Relaxed crystal structures

K2MnF6 (P63mc), relaxed in r2SCAN:
{"group": "P6_3mc", "cell": {"a": 5.674, "c": 9.233}, "sites": [["K", "2a", 0, 0, 0], ["K", "2b", "1/3", "2/3", 0.227], ["Mn", "2b", "1/3", "2/3", 0.8444], ["F", "6c", 0.1796, 0.8204, 0.7362], ["F", "6c", 0.4824, 0.5176, 0.9592]]}

K2Mn3Te4 (C222), relaxed in r2SCAN:
{"group": "C222", "cell": {"a": 6.251, "b": 14.859, "c": 6.253}, "sites": [["Mn", "2b", 0, 0.5, 0], ["Mn", "2c", 0.5, 0, 0.5], ["Mn", "2d", 0, 0, 0.5], ["Te", "8l", 0.254, 0.1082, 0.2536], ["K", "4k", 0.25, 0.25, 0.7444]]}

K2Mn5As4 (P-4m2), relaxed in r2SCAN:
{"group": "P-4m2", "cell": {"a": 4.252, "c": 13.889}, "sites": [["Mn", "1a", 0, 0, 0], ["Mn", "2e", 0, 0, 0.2125], ["Mn", "2f", 0.5, 0.5, 0.2109], ["As", "2g", 0, 0.5, 0.1087], ["As", "2g", 0, 0.5, 0.6824], ["K", "2g", 0, 0.5, 0.415]]}

K4Mn7As6 (C2), relaxed in r2SCAN:
{"group": "C2", "cell": {"a": 6.106, "b": 21.531, "c": 6.105, "beta": 88.83}, "sites": [["Mn", "2a", 0, 0.568, 0], ["Mn", "2b", 0, 0.068, 0.5], ["Mn", "2b", 0, 0.5684, 0.5], ["Mn", "2a", 0, 0.9322, 0], ["Mn", "2a", 0, 0.43, 0], ["Mn", "2b", 0, 0.93, 0.5], ["Mn", "2b", 0, 0.4278, 0.5], ["As", "4c", 0.2551, -0.0039, 0.7446], ["As", "4c", 0.2641, 0.133, 0.2641], ["As", "4c", 0.2487, 0.8637, 0.2466], ["K", "4c", 0.2335, 0.1892, 0.7668], ["K", "4c", 0.2442, 0.7976, 0.7444]]}

KMnF3 (Pm-3m), relaxed in r2SCAN:
{"group": "Pm-3m", "cell": {"a": 4.187}, "sites": [["K", "1a", 0, 0, 0], ["Mn", "1b", 0.5, 0.5, 0.5], ["F", "3c", 0, 0.5, 0.5]]}

K2Mn5Sb4 (P-4m2), relaxed in r2SCAN:
{"group": "P-4m2", "cell": {"a": 4.561, "c": 14.636}, "sites": [["Mn", "1a", 0, 0, 0], ["Mn", "2e", 0, 0, 0.2154], ["Mn", "2f", 0.5, 0.5, 0.2149], ["Sb", "2g", 0, 0.5, 0.1078], ["Sb", "2g", 0, 0.5, 0.6753], ["K", "2g", 0, 0.5, 0.4147]]}

K4Mn7As6 (P-4m2), relaxed in r2SCAN:
{"group": "P-4m2", "cell": {"a": 4.287, "c": 21.727}, "sites": [["Mn", "1a", 0, 0, 0], ["Mn", "2e", 0, 0, 0.1351], ["Mn", "2f", 0.5, 0.5, 0.1336], ["Mn", "1c", 0.5, 0.5, 0.5], ["Mn", "1d", 0, 0, 0.5], ["As", "2g", 0, 0.5, 0.069], ["As", "2g", 0, 0.5, 0.7985], ["As", "2g", 0, 0.5, 0.433], ["K", "2g", 0, 0.5, 0.2633], ["K", "2g", 0, 0.5, 0.6288]]}
